Relaxed crystal structures

As2Cl4 (P-1), relaxed in r2SCAN+D4:
{"group": "P-1", "cell": {"a": 4.484, "b": 6.466, "c": 6.631, "alpha": 83.55, "beta": 79.14, "gamma": 69.97}, "sites": [["As", "2i", 0.1198, 0.4531, 0.1611], ["Cl", "2i", 0.0151, 0.8453, 0.7718], ["Cl", "2i", 0.3007, 0.3078, 0.6672]]}

AsCl5 (Pmmn), relaxed in r2SCAN+D4:
{"group": "Pmmn", "origin": 2, "cell": {"a": 7.082, "b": 7.638, "c": 6.242}, "sites": [["As", "2a", 0.25, 0.25, 0.8308], ["Cl", "2a", 0.25, 0.25, 0.1745], ["Cl", "4f", 0.5096, 0.25, 0.6516], ["Cl", "4e", 0.25, 0.5434, 0.832]]}

AsCl5 (P-43m), relaxed in r2SCAN+D4:
{"group": "P-43m", "cell": {"a": 5.744}, "sites": [["As", "1a", 0, 0, 0], ["Cl", "4e", 0.2143, 0.2143, 0.2143], ["Cl", "1b", 0.5, 0.5, 0.5]]}

AsCl5 (P-43m), relaxed in r2SCAN:
{"group": "P-43m", "cell": {"a": 5.784}, "sites": [["As", "1a", 0, 0, 0], ["Cl", "4e", 0.213, 0.213, 0.213], ["Cl", "1b", 0.5, 0.5, 0.5]]}

AsCl5 (R-3m), relaxed in r2SCAN+D4:
{"group": "R-3m", "cell": {"a": 8.279, "c": 18.36}, "sites": [["As", "6c", 0, 0, 0.2894], ["Cl", "6c", 0, 0, 0.4065], ["Cl", "18h", -0.1451, 0.1451, 0.2625], ["Cl", "6c", 0, 0, 0.1099]]}

AsCl7 (P21/m), relaxed in r2SCAN+D4:
{"group": "P2_1/m", "cell": {"a": 8.549, "b": 8.526, "c": 7.849, "beta": 114.01}, "sites": [["As", "2e", 0.7362, 0.75, -0.0317], ["Cl", "2e", -0.0017, 0.75, 0.1523], ["Cl", "2e", 0.5963, 0.75, 0.1367], ["Cl", "4f", 0.6825, 0.5433, 0.8056], ["Cl", "2e", 0.3902, 0.75, 0.3869], ["Cl", "2e", 0.2515, 0.75, 0.6289], ["Cl", "2e", 0.134, 0.75, 0.8158]]}

AsCl9 (P-1), relaxed in r2SCAN+D4:
{"group": "P-1", "cell": {"a": 9.73, "b": 7.486, "c": 9.382, "alpha": 87.56, "beta": 120.27, "gamma": 89.02}, "sites": [["As", "2i", 0.288, 0.7448, 0.0549], ["Cl", "2i", 0.2119, 0.7356, 0.2289], ["Cl", "2i", 0.5389, 0.7389, 0.1898], ["Cl", "2i", 0.2051, 0.9783, 0.8941], ["Cl", "2i", 0.2129, 0.5249, 0.9042], ["Cl", "2i", 0.8979, 0.7351, 0.3548], ["Cl", "2i", 0.8529, 0.7529, 0.6038], ["Cl", "2i", 0.8379, 0.7645, 0.8179], ["Cl", "2i", 0.222, 0.749, 0.5591], ["Cl", "2i", 0.466, 0.7596, 0.6916]]}

AsCl6 (C2/m), relaxed in r2SCAN+D4:
{"group": "C2/m", "cell": {"a": 20.995, "b": 7.356, "c": 5.354, "beta": 92.02}, "sites": [["As", "4i", 0.6421, 0, 0.0488], ["Cl", "4i", 0.7244, 0, 0.2921], ["Cl", "4i", 0.559, 0, 0.2654], ["Cl", "8j", 0.6417, 0.2301, 0.8091], ["Cl", "4i", 0.8442, 0, 0.5653], ["Cl", "4i", 0.9646, 0, 0.8633]]}

AsCl6 (R-3m), relaxed in r2SCAN+D4:
{"group": "R-3m", "cell": {"a": 7.273, "c": 25.903}, "sites": [["As", "6c", 0, 0, 0.0876], ["Cl", "6c", 0, 0, 0.17], ["Cl", "6c", 0, 0, 0.344], ["Cl", "6c", 0, 0, 0.4601], ["Cl", "18h", 0.1564, 0.8436, 0.9431]]}

AsCl5 (I41/amd), relaxed in r2SCAN+D3:
{"group": "I4_1/amd", "origin": 2, "cell": {"a": 8.825, "c": 9.132}, "sites": [["As", "4a", 0, 0.75, 0.125], ["Cl", "4b", 0, 0.25, 0.375], ["Cl", "16h", 0, 0.0458, 0.7496]]}

AsCl5 (R3m), relaxed in r2SCAN+D3:
{"group": "R3m", "cell": {"a": 7.57, "c": 10.975}, "sites": [["As", "3a", 0, 0, 0], ["Cl", "3a", 0, 0, 0.1945], ["Cl", "9b", -0.1501, 0.1501, 0.9263], ["Cl", "3a", 0, 0, 0.4486]]}

AsCl5 (R3m), relaxed in r2SCAN+D4:
{"group": "R3m", "cell": {"a": 7.686, "c": 10.817}, "sites": [["As", "3a", 0, 0, 0], ["Cl", "3a", 0, 0, 0.1973], ["Cl", "9b", -0.1484, 0.1484, 0.9267], ["Cl", "3a", 0, 0, 0.4572]]}

AsCl5 (Cmm2), relaxed in r2SCAN+D4:
{"group": "Cmm2", "cell": {"a": 7.269, "b": 8.88, "c": 5.628}, "sites": [["As", "2a", 0, 0, 0], ["Cl", "2b", 0, 0.5, 0.3901], ["Cl", "4d", 0.2314, 0, 0.7683], ["Cl", "4e", 0, 0.2032, 0.2016]]}

AsCl9 (C2/c), relaxed in r2SCAN+D3:
{"group": "C2/c", "cell": {"a": 8.077, "b": 16.543, "c": 9.052, "beta": 92.76}, "sites": [["As", "4e", 0, 0.2257, 0.25], ["Cl", "4e", 0, 0.9119, 0.25], ["Cl", "8f", 0.0093, 0.1578, 0.0529], ["Cl", "8f", 0.0678, 0.4065, 0.5717], ["Cl", "8f", 0.2129, 0.2998, 0.2571], ["Cl", "8f", 0.2407, 0.4854, 0.6576]]}

AsCl9 (C2/c), relaxed in r2SCAN+D4:
{"group": "C2/c", "cell": {"a": 8.085, "b": 16.761, "c": 9.059, "beta": 92.62}, "sites": [["As", "4e", 0, 0.226, 0.25], ["Cl", "4e", 0, 0.9093, 0.25], ["Cl", "8f", 0.0089, 0.1587, 0.0534], ["Cl", "8f", 0.0736, 0.4086, 0.5722], ["Cl", "8f", 0.2126, 0.2993, 0.2571], ["Cl", "8f", 0.2449, 0.4874, 0.6566]]}

AsCl5 (P1), relaxed in r2SCAN+D3:
{"group": "P1", "cell": {"a": 8.048, "b": 7.795, "c": 7.393, "alpha": 65.89, "beta": 68.02, "gamma": 68.41}, "sites": [["As", "1a", 0, 0, 0], ["Cl", "1a", 0.1229, 0.1448, 0.0823], ["Cl", "1a", 0.7074, 0.0948, 0.1096], ["Cl", "1a", 0.1115, 0.6985, 0.125], ["Cl", "1a", 0.0782, 0.0623, 0.6797], ["Cl", "1a", 0.3172, 0.2785, 0.2462], ["Cl", "1a", 0.3572, 0.4033, 0.4964], ["Cl", "1a", 0.3922, 0.5049, 0.6991], ["As", "1a", 0.6144, 0.6243, 0.892], ["Cl", "1a", -0.1195, 0.5485, 0.6756], ["Cl", "1a", 0.5506, -0.0612, 0.7442], ["Cl", "1a", 0.7203, 0.6081, 0.1329]]}

AsCl5 (Pmmn), relaxed in r2SCAN+D4:
{"group": "Pmmn", "origin": 2, "cell": {"a": 6.949, "b": 9.04, "c": 5.454}, "sites": [["As", "2a", 0.25, 0.25, 0.1446], ["Cl", "2b", 0.25, 0.75, 0.5313], ["Cl", "4e", 0.25, 0.0504, 0.352], ["Cl", "4f", 0.0131, 0.25, 0.899]]}
